Relaxed structures from a DFT study of the reaction O-H* + SiMe3(NMe2) → O-SiMe3* + HNMe2 (first ligand exchange) on hydroxylated monoclinic HfO2(-111), with 2.3 terminal OH, 2.3 bridging OH and 2.3 H2O per nm²

They can include metastable forms, forms that only their symmetry keeps from distorting, and reference structures, such as a clean host or a free molecule. Many lattices were held, and may come from another functional. Learned potentials proposed many of the starting structures, and made any amorphous part.

A slab (24 H, 36 Hf and 84 O atoms), relaxed in r2SCAN+rVV10 with the first 54 atoms held:
144
Lattice="11.8704 0 0 -4.9449 11.0328 0 0 0 30" pbc="T T F"
H 5.781 0.335 6.001
H 0.175 4.016 6.002
H 6.436 7.677 6
H 2.74 1.61 6.149
H 3.403 8.965 6.148
O 3.085 2.509 6.249
H 2.27 3.106 6.204
H 9.008 5.277 6.155
H 8.532 6.772 6.204
O 3.746 9.864 6.249
H 2.931 10.46 6.204
O -2.521 6.178 6.25
O 6.57 0.337 6.549
O 7.226 7.679 6.548
O 0.965 4.016 6.55
H 7.351 2.435 6.778
H 1.745 6.111 6.779
H -3.86 9.795 6.774
O 7.866 3.129 7.224
O 2.26 6.805 7.224
O -3.345 10.486 7.223
O 10.631 0.476 7.784
O 5.025 4.154 7.785
O -0.58 7.831 7.784
O 4.208 0.469 7.934
O -1.397 4.146 7.936
O 4.867 7.824 7.936
Hf 9.511 2.274 8.338
Hf 3.906 5.952 8.338
Hf -1.699 9.63 8.337
Hf 3.778 2.548 8.42
Hf -1.828 6.225 8.42
Hf 4.438 9.903 8.42
O 8.237 0.675 8.486
O 2.632 4.353 8.487
O -2.974 8.031 8.483
Hf 6.253 0.118 8.598
O 1.75 1.951 8.561
Hf 0.649 3.796 8.598
O 8.016 5.628 8.565
Hf 6.913 7.473 8.598
O 2.41 9.307 8.561
Hf 0.501 0.396 8.899
Hf 6.766 4.074 8.9
Hf 1.161 7.751 8.899
O 5.815 2.093 9.198
O 0.21 5.771 9.199
O 6.476 9.449 9.198
O -0.583 2.231 9.48
O 5.682 5.909 9.48
O 0.077 9.586 9.479
O 8.479 3.11 9.806
O 2.873 6.789 9.806
O -2.731 10.466 9.805
O 3.739 2.848 10.458
O -1.866 6.527 10.458
O 4.4 10.203 10.458
O 6.617 0.164 10.835
O 1.012 3.842 10.836
O 7.277 7.519 10.836
O 0.206 0.291 11.021
O 6.471 3.969 11.022
O 0.866 7.647 11.021
Hf 5.462 1.996 11.357
Hf -0.143 5.674 11.357
Hf 6.122 9.351 11.357
O 4.205 0.414 11.603
Hf -0.265 2.294 11.614
O -1.4 4.092 11.602
Hf 6 5.972 11.614
O 4.866 7.769 11.603
Hf 0.395 9.65 11.614
O 9.645 1.685 11.813
Hf 8.509 3.485 11.81
O 4.04 5.363 11.814
Hf 2.904 7.163 11.81
O -1.565 9.041 11.813
Hf -2.701 10.841 11.81
Hf 8.392 0.1 12.038
Hf 2.787 3.778 12.038
Hf -2.819 7.456 12.038
O 1.769 1.808 12.392
O 8.035 5.486 12.392
O 2.43 9.163 12.392
O 7.233 1.936 12.571
O 1.627 5.614 12.571
O -3.978 9.291 12.571
O 4.511 2.927 12.937
O -1.095 6.605 12.937
O 5.171 10.281 12.937
O -0.245 2.646 13.626
O 6.02 6.324 13.626
O 0.414 10 13.626
O 8.829 3.548 13.938
O 3.224 7.225 13.939
O -2.381 10.902 13.939
O 8.037 -0.001 14.187
O 2.432 3.677 14.187
O -3.173 7.354 14.187
Hf 1.478 1.706 14.52
Hf 7.743 5.383 14.519
Hf 2.138 9.061 14.519
Hf 7.594 1.971 14.794
Hf 1.988 5.649 14.794
Hf -3.617 9.326 14.795
O 0.234 0.142 14.856
O 5.606 1.418 14.901
O 6.499 3.82 14.856
O 0.001 5.095 14.9
O 0.895 7.497 14.858
O 6.266 8.773 14.902
Hf 4.468 3.227 14.972
Hf -1.137 6.905 14.972
Hf 5.129 10.582 14.972
Hf -1.275 3.506 15.092
Hf 4.99 7.184 15.092
Hf -0.614 10.861 15.092
O 9.635 1.626 15.471
O 4.03 5.304 15.471
O -1.575 8.981 15.471
O 3.221 1.626 15.631
O 9.486 5.303 15.631
O 3.881 8.981 15.631
O 0.383 2.66 16.189
O 6.648 6.336 16.189
O 1.044 10.015 16.189
H 0.899 3.366 16.623
H 7.163 7.04 16.626
H 1.559 10.72 16.624
O 7.264 1.713 16.841
O 1.659 5.385 16.84
O -3.946 9.072 16.842
O 5.155 3.248 17.146
O -0.45 6.923 17.147
O 5.814 10.602 17.146
H 5.965 2.642 17.188
H 0.359 6.315 17.188
H 6.625 9.997 17.188
H 11.111 0.466 17.253
H 5.509 4.144 17.25
H -0.094 7.818 17.253
H 8.056 1.712 17.388
H 2.452 5.384 17.387
H -3.155 9.07 17.39

A slab (5 C, 39 H, 36 Hf, 1 N, 84 O and 1 Si atoms), relaxed in r2SCAN+rVV10 with the first 54 atoms held:
166
Lattice="11.8704 0 0 -4.9449 11.0328 0 0 0 30" pbc="T T F"
H 5.781 0.335 6.001
H 0.175 4.016 6.002
H 6.436 7.677 6
H 2.74 1.61 6.149
H 3.403 8.965 6.148
O 3.085 2.509 6.249
H 2.27 3.106 6.204
H 9.008 5.277 6.155
H 8.532 6.772 6.205
O 3.746 9.864 6.249
H 2.931 10.46 6.204
O -2.521 6.178 6.25
O 6.57 0.337 6.549
O 7.226 7.679 6.548
O 0.965 4.016 6.55
H 7.351 2.435 6.778
H 1.745 6.111 6.779
H -3.86 9.795 6.774
O 7.866 3.129 7.224
O 2.26 6.805 7.224
O -3.345 10.486 7.223
O 10.631 0.476 7.784
O 5.025 4.154 7.785
O -0.58 7.831 7.784
O 4.208 0.469 7.934
O -1.397 4.146 7.936
O 4.867 7.824 7.936
Hf 9.511 2.274 8.338
Hf 3.906 5.952 8.338
Hf -1.699 9.63 8.337
Hf 3.778 2.548 8.42
Hf -1.828 6.225 8.42
Hf 4.438 9.903 8.42
O 8.237 0.675 8.486
O 2.632 4.353 8.487
O -2.974 8.031 8.483
Hf 6.253 0.118 8.598
O 1.75 1.951 8.561
Hf 0.649 3.796 8.598
O 8.016 5.628 8.565
Hf 6.913 7.473 8.598
O 2.41 9.307 8.561
Hf 0.501 0.396 8.899
Hf 6.766 4.074 8.9
Hf 1.161 7.751 8.899
O 5.815 2.093 9.198
O 0.21 5.771 9.199
O 6.476 9.449 9.198
O -0.583 2.231 9.48
O 5.682 5.909 9.48
O 0.077 9.586 9.479
O 8.479 3.11 9.806
O 2.873 6.789 9.806
O -2.731 10.466 9.805
O 3.739 2.847 10.462
O -1.866 6.522 10.458
O 4.398 10.202 10.458
O 6.616 0.164 10.837
O 1.013 3.842 10.838
O 7.276 7.518 10.835
O 0.206 0.292 11.021
O 6.471 3.968 11.022
O 0.866 7.645 11.022
Hf 5.458 1.998 11.364
Hf -0.141 5.672 11.356
Hf 6.121 9.351 11.355
O 4.205 0.413 11.606
Hf -0.265 2.295 11.613
O -1.4 4.092 11.602
Hf 6 5.97 11.614
O 4.866 7.769 11.609
Hf 0.395 9.649 11.613
O 9.644 1.686 11.81
Hf 8.508 3.485 11.811
O 4.038 5.363 11.81
Hf 2.903 7.162 11.81
O -1.567 9.039 11.811
Hf -2.702 10.84 11.808
Hf 8.39 0.102 12.037
Hf 2.792 3.776 12.047
Hf -2.819 7.453 12.036
O 1.768 1.808 12.393
O 8.033 5.485 12.395
O 2.429 9.163 12.392
O 7.233 1.936 12.574
O 1.627 5.612 12.575
O -3.98 9.289 12.569
O 4.514 2.93 12.948
O -1.093 6.604 12.937
O 5.173 10.289 12.934
O -0.248 2.647 13.626
O 6.01 6.306 13.628
O 0.411 9.995 13.626
O 8.825 3.547 13.941
O 3.221 7.225 13.939
O -2.387 10.894 13.931
O 2.433 3.677 14.197
O -3.172 7.353 14.182
O 3.092 11.028 14.184
Hf 1.476 1.703 14.517
Hf 7.738 5.382 14.527
Hf 2.135 9.061 14.52
Hf 7.589 1.967 14.797
Hf 1.985 5.649 14.792
Hf -3.621 9.324 14.783
O 0.234 0.139 14.87
O 5.605 1.413 14.897
O 6.504 3.815 14.891
O -0.002 5.096 14.909
O 0.891 7.497 14.861
O 6.258 8.775 14.88
Hf 4.474 3.233 15.005
Hf -1.141 6.903 14.969
Hf 5.125 10.579 14.967
Hf -1.278 3.504 15.091
Hf 4.989 7.18 15.091
Hf -0.619 10.861 15.089
O 9.637 1.625 15.472
O 4.024 5.308 15.487
O -1.584 8.982 15.476
O 3.206 1.61 15.62
O 9.485 5.305 15.636
O 3.879 8.979 15.635
O 0.38 2.661 16.195
O 6.679 6.387 16.173
O 1.039 10.017 16.19
H 0.894 3.373 16.62
H 7.189 7.13 16.556
H 1.558 10.733 16.607
O 7.286 1.626 16.839
O 1.667 5.39 16.845
O -3.961 9.017 16.832
O 5.066 3.04 17.133
H 11.14 0.457 17.225
H 5.929 2.536 17.181
H 0.361 6.344 17.194
O -0.447 6.946 17.151
H -0.09 7.845 17.223
H 6.618 9.981 17.185
O 5.819 10.599 17.151
H 8.104 1.614 17.347
H 2.495 5.386 17.338
H -3.158 9.009 17.364
H 5.107 3.796 17.798
H 5.038 6.562 18.15
H 7.093 5.346 18.454
H 2.782 2.869 18.633
H 3.574 6.068 19.032
C 4.666 6.105 19.074
N 5.226 4.763 19.221
C 6.687 4.831 19.331
H 7.11 3.824 19.357
H 5.566 1.69 19.54
H 2.065 4.246 19.488
C 2.683 3.351 19.611
H 4.945 6.766 19.908
H 7.015 5.371 20.233
H 2.129 2.669 20.265
Si 4.36 3.705 20.344
C 5.336 2.127 20.517
H 4.745 1.394 21.075
H 6.275 2.269 21.06
H 3.586 5.453 21.945
C 4.18 4.536 22.009
H 5.154 4.799 22.434
H 3.68 3.873 22.723

A slab (5 C, 39 H, 36 Hf, 1 N, 84 O and 1 Si atoms), relaxed in r2SCAN+rVV10 with the first 54 atoms held:
166
Lattice="11.8704 0 0 -4.9449 11.0328 0 0 0 30" pbc="T T F"
H 5.781 0.335 6.001
H 0.175 4.016 6.002
H 6.436 7.677 6
H 2.74 1.61 6.149
H 3.403 8.965 6.148
O 3.085 2.509 6.249
H 2.27 3.106 6.204
H 9.008 5.277 6.155
H 8.532 6.772 6.204
O 3.746 9.864 6.249
H 2.931 10.46 6.204
O -2.521 6.178 6.25
O 6.57 0.337 6.549
O 7.226 7.679 6.548
O 0.965 4.016 6.55
H 7.351 2.435 6.778
H 1.745 6.111 6.779
H -3.86 9.795 6.774
O 7.866 3.129 7.224
O 2.26 6.805 7.224
O -3.345 10.486 7.223
O 10.631 0.476 7.784
O 5.025 4.154 7.785
O -0.58 7.831 7.784
O 4.208 0.469 7.934
O -1.397 4.146 7.936
O 4.867 7.824 7.936
Hf 9.511 2.274 8.338
Hf 3.906 5.952 8.338
Hf -1.699 9.63 8.337
Hf 3.778 2.548 8.42
Hf -1.828 6.225 8.42
Hf 4.438 9.903 8.42
O 8.237 0.675 8.486
O 2.632 4.353 8.487
O -2.974 8.031 8.483
Hf 6.253 0.118 8.598
O 1.75 1.951 8.561
Hf 0.649 3.796 8.598
O 8.016 5.628 8.565
Hf 6.913 7.473 8.598
O 2.41 9.307 8.561
Hf 0.501 0.396 8.899
Hf 6.766 4.074 8.9
Hf 1.161 7.751 8.899
O 5.815 2.093 9.198
O 0.21 5.771 9.199
O 6.476 9.449 9.198
O -0.583 2.231 9.48
O 5.682 5.909 9.48
O 0.077 9.586 9.479
O 8.479 3.11 9.806
O 2.873 6.789 9.806
O -2.731 10.466 9.805
O 3.74 2.864 10.468
O -1.857 6.534 10.457
O 4.402 10.209 10.453
O 6.616 0.172 10.835
O 1.02 3.848 10.841
O 7.28 7.516 10.835
O 0.209 0.297 11.022
O 6.47 3.972 11.021
O 0.864 7.642 11.025
Hf 5.452 2.006 11.37
Hf -0.136 5.668 11.358
Hf 6.122 9.351 11.351
O 4.199 0.416 11.581
Hf -0.263 2.304 11.611
O -1.403 4.088 11.566
Hf 5.998 5.973 11.615
O 4.865 7.771 11.598
Hf 0.398 9.652 11.611
O 9.653 1.691 11.831
Hf 8.511 3.49 11.807
O 4.038 5.37 11.819
Hf 2.9 7.167 11.808
O -1.557 9.031 11.835
Hf -2.699 10.843 11.804
Hf 8.388 0.108 12.029
Hf -2.814 7.443 12.035
Hf 2.797 3.783 12.07
O 1.769 1.817 12.392
O 8.028 5.487 12.391
O 2.433 9.169 12.381
O 7.234 1.948 12.573
O 1.63 5.613 12.59
O -3.976 9.287 12.561
O 5.168 10.282 12.921
O 4.509 2.929 12.966
O -1.122 6.523 12.954
O -0.215 2.734 13.624
O 6.015 6.315 13.63
O 0.434 10.057 13.605
O 8.84 3.568 13.937
O 3.239 7.243 13.935
O -2.379 10.907 13.914
O 8.043 0.007 14.168
O 2.438 3.7 14.249
O -3.169 7.36 14.184
Hf 1.485 1.708 14.503
Hf 7.751 5.389 14.517
Hf 2.131 9.079 14.512
O 0.842 7.53 14.662
O 0.232 0.143 14.799
Hf 7.597 1.976 14.792
Hf 2.01 5.708 14.806
Hf -3.619 9.336 14.759
O 5.613 1.425 14.899
O 6.525 3.826 14.941
O 6.263 8.783 14.88
Hf 5.124 10.593 14.946
Hf -1.128 6.925 14.98
Hf 4.485 3.231 15.051
Hf -1.267 3.521 15.103
O 0.065 5.114 15.117
Hf 4.986 7.203 15.086
Hf -0.614 10.878 15.075
O 9.65 1.646 15.44
O 4.064 5.3 15.497
O -1.589 9.005 15.455
O 3.194 1.594 15.624
O -2.379 5.312 15.637
O 3.888 9.01 15.618
O 0.324 2.532 16.208
O 6.688 6.413 16.175
O 1.027 10.01 16.176
H 7.2 7.176 16.52
H 1.554 10.721 16.598
O 7.329 1.531 16.81
H 0.867 3.055 16.813
O 1.955 6.36 16.782
O -3.96 9.031 16.819
H 11.196 0.534 17.127
H 0.534 6.795 17.137
O -0.422 7.168 17.112
O 5.854 10.679 17.115
H 5.847 2.447 17.164
O 5.043 3.019 17.157
H -0.293 8.129 17.161
H 6.636 10.046 17.163
H 8.157 1.456 17.296
H 2.63 3.902 17.31
H -3.152 9.033 17.344
H 2.552 5.946 17.409
H 5.617 5.1 17.459
H 2.416 2.414 18.212
C 2.711 3.466 18.31
H 7.354 3.827 18.279
N 5.634 5.026 18.481
H 7.687 5.554 18.527
H 5.891 7.117 18.562
C 7.045 4.721 18.823
H 4.21 6.563 18.775
H 4.925 0.989 18.865
Si 4.506 3.449 18.91
H 2.014 3.971 18.982
C 5.254 6.35 19.012
H 6.373 1.828 19.353
C 5.285 1.82 19.48
H 7.125 4.55 19.898
H 5.376 6.367 20.093
H 5.076 1.602 20.529
C 4.172 4.141 20.686
H 3.611 5.081 20.731
H 3.55 3.387 21.184
H 5.067 4.255 21.31

A slab (5 C, 39 H, 36 Hf, 1 N, 84 O and 1 Si atoms), relaxed in r2SCAN+rVV10 with the first 54 atoms held:
166
Lattice="11.8704 0 0 -4.9449 11.0328 0 0 0 30" pbc="T T F"
H 5.781 0.335 6.001
H 0.175 4.016 6.002
H 6.436 7.677 6
H 2.74 1.61 6.149
H 3.403 8.965 6.148
O 3.085 2.509 6.249
H 2.27 3.106 6.204
H 9.008 5.277 6.155
H 8.532 6.772 6.205
O 3.746 9.864 6.249
H 2.931 10.46 6.204
O -2.521 6.178 6.25
O 6.57 0.337 6.549
O 7.226 7.679 6.548
O 0.965 4.016 6.55
H 7.351 2.435 6.778
H 1.745 6.111 6.779
H -3.86 9.795 6.774
O 7.866 3.129 7.224
O 2.26 6.805 7.224
O -3.345 10.486 7.223
O 10.631 0.476 7.784
O 5.025 4.154 7.785
O -0.58 7.831 7.784
O 4.208 0.469 7.934
O -1.397 4.146 7.936
O 4.867 7.824 7.936
Hf 9.511 2.274 8.338
Hf 3.906 5.952 8.338
Hf -1.699 9.63 8.337
Hf 3.778 2.548 8.42
Hf -1.828 6.225 8.42
Hf 4.438 9.903 8.42
O 8.237 0.675 8.486
O 2.632 4.353 8.487
O -2.974 8.031 8.483
Hf 6.253 0.118 8.598
O 1.75 1.951 8.561
Hf 0.649 3.796 8.598
O 8.016 5.628 8.565
Hf 6.913 7.473 8.598
O 2.41 9.307 8.561
Hf 0.501 0.396 8.899
Hf 6.766 4.074 8.9
Hf 1.161 7.751 8.899
O 5.815 2.093 9.198
O 0.21 5.771 9.199
O 6.476 9.449 9.198
O -0.583 2.231 9.48
O 5.682 5.909 9.48
O 0.077 9.586 9.479
O 8.479 3.11 9.806
O 2.873 6.789 9.806
O -2.731 10.466 9.805
O 3.742 2.855 10.455
O -1.865 6.527 10.457
O 4.4 10.206 10.459
O 6.619 0.165 10.835
O 1.012 3.842 10.836
O 7.277 7.522 10.834
O 0.206 0.29 11.021
O 6.468 3.968 11.021
O 0.865 7.648 11.022
Hf 5.464 1.994 11.355
Hf -0.143 5.672 11.355
Hf 6.121 9.352 11.354
O 4.206 0.41 11.583
Hf -0.266 2.291 11.611
O -1.4 4.091 11.606
Hf 5.999 5.972 11.613
O 4.862 7.77 11.591
Hf 0.395 9.654 11.619
O 9.644 1.685 11.815
Hf 8.505 3.484 11.808
O 4.042 5.363 11.83
Hf 2.902 7.171 11.81
O -1.562 9.04 11.823
Hf -2.696 10.842 11.812
Hf 8.388 0.101 12.045
Hf 2.788 3.774 12.034
Hf -2.821 7.456 12.035
O 1.772 1.807 12.385
O 8.035 5.486 12.386
O 2.419 9.169 12.395
O 7.231 1.937 12.57
O 1.627 5.618 12.571
O -3.975 9.293 12.571
O 4.492 2.889 12.937
O -1.093 6.609 12.933
O 5.17 10.272 12.938
O -0.241 2.631 13.621
O 6.028 6.36 13.617
O 0.422 10.04 13.638
O 8.833 3.553 13.94
O 3.213 7.241 13.939
O -2.36 10.912 13.945
O 8.044 0.011 14.191
O 2.434 3.677 14.182
O -3.178 7.346 14.18
Hf 1.492 1.701 14.513
Hf 7.74 5.388 14.511
Hf 2.133 9.076 14.541
O 6.462 3.846 14.729
O 0.245 0.14 14.838
Hf 7.598 1.994 14.804
Hf 1.978 5.649 14.781
Hf -3.605 9.328 14.782
O -0.005 5.075 14.861
O 0.891 7.478 14.902
O 6.274 8.774 14.923
O 5.628 1.448 14.999
Hf 4.469 3.238 14.967
Hf -1.126 6.916 14.958
Hf 5.137 10.584 14.967
Hf -1.273 3.493 15.076
Hf 4.984 7.195 15.08
Hf -0.59 10.862 15.137
O -1.58 8.964 15.436
O 9.654 1.602 15.456
O 4.009 5.329 15.473
O 3.224 1.636 15.64
O 9.478 5.302 15.651
O 3.882 8.986 15.652
O 1.07 10 16.125
O 0.381 2.654 16.192
O 6.627 6.321 16.193
H 0.906 3.368 16.601
H 7.144 7.025 16.624
O 7.453 2.322 16.841
O 1.625 5.32 16.835
O -3.919 9.098 16.843
O 5.171 3.439 17.123
H 1.366 10.05 17.086
O 5.874 10.64 17.137
H 11.179 0.507 17.185
H 6.082 2.986 17.171
H 5.375 4.387 17.153
H 0.31 6.136 17.17
O -0.582 6.635 17.174
H 6.689 10.031 17.163
H 8.225 2.119 17.373
H 2.414 5.343 17.386
H -1.246 5.986 17.445
H -3.117 9.161 17.372
H 3.905 0.397 17.772
H -1.063 9.632 17.837
H 2.4 8.045 17.89
H 3.789 9.976 18.225
C -1.065 10.551 18.435
H 0.745 8.02 18.502
C 1.751 8.394 18.703
N 1.757 9.857 18.744
H 8.07 0.413 18.947
C 3.109 10.356 18.992
H -2.017 10.611 18.975
H 6.11 1.863 19.155
H 2.113 7.953 19.645
Si 0.401 10.586 19.601
C 5.779 1.308 20.037
H 3.496 10.044 19.976
H 4.896 1.819 20.431
H 6.564 1.364 20.796
H -0.336 8.588 20.897
C -0.002 9.601 21.138
H -0.801 10.084 21.71
H 0.868 9.517 21.797

A slab (5 C, 39 H, 36 Hf, 1 N, 84 O and 1 Si atoms), relaxed in r2SCAN+rVV10 with the first 54 atoms held:
166
Lattice="11.8704 0 0 -4.9449 11.0328 0 0 0 30" pbc="T T F"
H 5.781 0.335 6.001
H 0.175 4.016 6.002
H 6.436 7.677 6
H 2.74 1.61 6.149
H 3.403 8.965 6.148
O 3.085 2.509 6.249
H 2.27 3.106 6.204
H 9.008 5.277 6.155
H 8.532 6.772 6.205
O 3.746 9.864 6.249
H 2.931 10.46 6.204
O -2.521 6.178 6.25
O 6.57 0.337 6.549
O 7.226 7.679 6.548
O 0.965 4.016 6.55
H 7.351 2.435 6.778
H 1.745 6.111 6.779
H -3.86 9.795 6.774
O 7.866 3.129 7.224
O 2.26 6.805 7.224
O -3.345 10.486 7.223
O 10.631 0.476 7.784
O 5.025 4.154 7.785
O -0.58 7.831 7.784
O 4.208 0.469 7.934
O -1.397 4.146 7.936
O 4.867 7.824 7.936
Hf 9.511 2.274 8.338
Hf 3.906 5.952 8.338
Hf -1.699 9.63 8.337
Hf 3.778 2.548 8.42
Hf -1.828 6.225 8.42
Hf 4.438 9.903 8.42
O 8.237 0.675 8.486
O 2.632 4.353 8.487
O -2.974 8.031 8.483
Hf 6.253 0.118 8.598
O 1.75 1.951 8.561
Hf 0.649 3.796 8.598
O 8.016 5.628 8.565
Hf 6.913 7.473 8.598
O 2.41 9.307 8.561
Hf 0.501 0.396 8.899
Hf 6.766 4.074 8.9
Hf 1.161 7.751 8.899
O 5.815 2.093 9.198
O 0.21 5.771 9.199
O 6.476 9.449 9.198
O -0.583 2.231 9.48
O 5.682 5.909 9.48
O 0.077 9.586 9.479
O 8.479 3.11 9.806
O 2.873 6.789 9.806
O -2.731 10.466 9.805
O 3.74 2.848 10.457
O -1.865 6.525 10.457
O 4.399 10.207 10.459
O 6.618 0.163 10.837
O 1.012 3.843 10.835
O 7.277 7.519 10.835
O 0.205 0.292 11.021
O 6.471 3.968 11.022
O 0.867 7.647 11.022
Hf 5.464 1.996 11.358
Hf -0.143 5.672 11.356
Hf 6.119 9.352 11.356
O 4.206 0.413 11.603
Hf -0.266 2.296 11.616
O -1.4 4.091 11.603
Hf 6 5.971 11.611
O 4.865 7.769 11.6
Hf 0.395 9.649 11.613
O 9.647 1.684 11.816
Hf 8.509 3.481 11.813
O 4.039 5.364 11.812
Hf 2.903 7.163 11.809
O -1.565 9.04 11.812
Hf -2.701 10.841 11.806
Hf 8.389 0.104 12.044
Hf 2.788 3.778 12.036
Hf -2.819 7.455 12.034
O 1.769 1.809 12.387
O 8.035 5.483 12.39
O 2.431 9.164 12.393
O 7.235 1.936 12.573
O 1.626 5.614 12.573
O -3.978 9.292 12.568
O 4.508 2.924 12.933
O -1.093 6.602 12.937
O 5.168 10.281 12.938
O -0.248 2.65 13.632
O 6.019 6.328 13.622
O 0.415 9.995 13.627
O 3.222 7.227 13.938
O -2.377 10.899 13.932
O 8.835 3.546 13.95
O 8.035 0.001 14.198
O 2.434 3.677 14.186
O -3.173 7.356 14.179
Hf 1.483 1.702 14.511
Hf 7.74 5.383 14.512
Hf 2.14 9.06 14.518
Hf 7.6 1.976 14.821
O 6.494 3.824 14.846
Hf 1.988 5.649 14.796
Hf -3.617 9.325 14.785
O 0.237 0.137 14.85
O 5.608 1.414 14.893
O 0.001 5.093 14.921
O 0.893 7.497 14.856
O 6.267 8.771 14.898
Hf 4.468 3.226 14.969
Hf -1.138 6.905 14.967
Hf 5.129 10.581 14.971
Hf -1.271 3.498 15.111
Hf 4.99 7.184 15.089
Hf -0.614 10.863 15.087
O 9.648 1.616 15.469
O 4.028 5.306 15.471
O -1.576 8.981 15.47
O 3.223 1.619 15.625
O 9.479 5.316 15.626
O 3.88 8.978 15.636
O 0.415 2.636 16.175
O 6.649 6.342 16.183
O 1.039 10.011 16.198
H 0.917 3.339 16.626
H 7.165 7.051 16.613
H 1.557 10.713 16.63
O 7.239 1.82 16.846
O 1.668 5.417 16.85
O -3.94 9.047 16.838
H 5.979 2.638 17.13
O 5.127 3.231 17.133
O 5.835 10.585 17.14
H 11.127 0.454 17.224
H 0.367 6.343 17.189
O -0.446 6.948 17.151
H -0.087 7.846 17.216
H 6.651 9.984 17.172
H 5.451 4.136 17.255
H 2.471 5.42 17.382
H -3.136 9.051 17.367
H 7.876 1.924 17.586
H -1.738 4.399 17.645
H 7.424 4.86 18.189
H -0.886 2.979 18.329
C -1.386 3.92 18.57
H -0.635 4.596 18.988
H 8.899 0.092 19.186
C 7.731 4.984 19.232
H 8.174 5.983 19.305
H 10.248 1.197 19.441
N 8.347 2.113 19.443
H 6.612 0.927 19.496
C 9.22 0.981 19.74
H 6.318 2.657 19.656
Si 9.013 3.716 19.702
C 6.998 1.853 19.94
H 6.84 4.973 19.867
H 9.225 0.733 20.814
H 6.969 1.736 21.036
C 9.527 3.932 21.489
H -1.96 4.941 21.671
H 10.317 3.227 21.765
H 8.686 3.771 22.17

A slab (5 C, 39 H, 36 Hf, 1 N, 84 O and 1 Si atoms), relaxed in r2SCAN+rVV10 with the first 54 atoms held:
166
Lattice="11.8704 0 0 -4.9449 11.0328 0 0 0 30" pbc="T T F"
H 5.781 0.335 6.001
H 0.175 4.016 6.002
H 6.436 7.677 6
H 2.74 1.61 6.149
H 3.403 8.965 6.148
O 3.085 2.509 6.249
H 2.27 3.106 6.204
H 9.008 5.277 6.155
H 8.532 6.772 6.205
O 3.746 9.864 6.249
H 2.931 10.46 6.204
O -2.521 6.178 6.25
O 6.57 0.337 6.549
O 7.226 7.679 6.548
O 0.965 4.016 6.55
H 7.351 2.435 6.778
H 1.745 6.111 6.779
H -3.86 9.795 6.774
O 7.866 3.129 7.224
O 2.26 6.805 7.224
O -3.345 10.486 7.223
O 10.631 0.476 7.784
O 5.025 4.154 7.785
O -0.58 7.831 7.784
O 4.208 0.469 7.934
O -1.397 4.146 7.936
O 4.867 7.824 7.936
Hf 9.511 2.274 8.338
Hf 3.906 5.952 8.338
Hf -1.699 9.63 8.337
Hf 3.778 2.548 8.42
Hf -1.828 6.225 8.42
Hf 4.438 9.903 8.42
O 8.237 0.675 8.486
O 2.632 4.353 8.487
O -2.974 8.031 8.483
Hf 6.253 0.118 8.598
O 1.75 1.951 8.561
Hf 0.649 3.796 8.598
O 8.016 5.628 8.565
Hf 6.913 7.473 8.598
O 2.41 9.307 8.561
Hf 0.501 0.396 8.899
Hf 6.766 4.074 8.9
Hf 1.161 7.751 8.899
O 5.815 2.093 9.198
O 0.21 5.771 9.199
O 6.476 9.449 9.198
O -0.583 2.231 9.48
O 5.682 5.909 9.48
O 0.077 9.586 9.479
O 8.479 3.11 9.806
O 2.873 6.789 9.806
O -2.731 10.466 9.805
O 3.743 2.859 10.453
O -1.863 6.537 10.46
O 4.409 10.217 10.456
O 6.621 0.162 10.837
O 1.012 3.85 10.832
O 7.282 7.526 10.836
O 0.203 0.29 11.024
O 6.472 3.974 11.022
O 0.865 7.649 11.022
Hf 5.463 1.997 11.351
Hf -0.143 5.677 11.354
Hf 6.125 9.348 11.354
O 4.204 0.416 11.585
Hf -0.264 2.298 11.614
O -1.406 4.094 11.573
Hf 6.001 5.98 11.615
O 4.862 7.765 11.56
Hf 0.392 9.652 11.619
Hf 8.51 3.496 11.809
O 4.049 5.368 11.84
Hf 2.907 7.169 11.812
O -1.566 9.044 11.825
Hf -2.702 10.849 11.805
O 9.655 1.68 11.851
Hf 8.394 0.091 12.036
Hf 2.783 3.785 12.033
Hf -2.82 7.458 12.047
O 1.774 1.818 12.379
O 8.024 5.496 12.392
O 2.425 9.165 12.39
O 7.237 1.938 12.563
O 1.629 5.623 12.572
O -3.976 9.294 12.578
O 4.503 2.919 12.924
O -1.102 6.589 12.943
O 5.137 10.194 12.95
O -0.215 2.73 13.607
O 6.051 6.423 13.631
O 0.42 10.016 13.631
O 8.837 3.581 13.928
O 3.25 7.245 13.944
O -2.353 10.926 13.924
O 8.046 0.007 14.185
O 2.434 3.69 14.179
O -3.17 7.374 14.204
Hf 1.479 1.717 14.506
Hf 7.745 5.406 14.532
Hf 2.153 9.072 14.518
O 0.177 0.182 14.602
Hf 7.591 1.982 14.762
O 6.498 3.815 14.795
Hf 2.004 5.664 14.792
O 0.907 7.508 14.84
Hf -3.59 9.385 14.777
O 5.607 1.417 14.889
Hf 4.467 3.233 14.949
O 0.015 5.111 14.941
Hf -1.127 6.914 14.972
Hf 5.145 10.608 14.973
Hf -1.273 3.533 15.073
Hf 5.018 7.199 15.124
O 6.341 8.815 15.135
Hf -0.615 10.871 15.103
O 9.626 1.663 15.444
O -1.554 8.951 15.447
O 4.029 5.317 15.463
O 3.23 1.653 15.614
O 3.897 8.994 15.64
O 9.48 5.315 15.659
O 0.355 2.626 16.184
O 6.604 6.225 16.169
O 1.048 10.02 16.198
H 0.883 3.301 16.646
H 1.567 10.737 16.612
O -3.565 10.171 16.711
O 7.261 1.681 16.816
O 1.691 5.429 16.85
H 10.935 0.883 17.073
H 5.986 2.619 17.138
O 5.188 3.248 17.107
H 5.575 4.137 17.143
H 6.918 6.426 17.106
O -0.391 6.965 17.148
H 6.883 10.632 17.087
O 5.91 10.948 17.085
H 0.423 6.356 17.178
H -0.029 7.863 17.2
H -2.921 9.836 17.338
H 8.053 1.709 17.362
H 2.491 5.423 17.386
H -2.962 7.712 17.681
H 6.645 8.692 17.843
H 7.849 4.076 18.07
H 4.621 5.561 18.489
H -2.606 6.217 18.519
C -3.17 7.147 18.596
N 7.268 6.883 18.705
C 6.496 8.125 18.764
H 5.428 7.912 18.862
C 7.714 4.058 19.156
H 7.191 3.131 19.41
H -2.784 7.728 19.449
C 4.92 5.389 19.529
H 8.708 4.015 19.612
H 6.795 8.766 19.607
Si 6.77 5.559 19.744
H 4.584 4.384 19.797
H 4.377 6.104 20.154
C 7.16 5.893 21.541
H 8.237 6.005 21.704
H 6.671 6.807 21.892
H 6.816 5.072 22.177
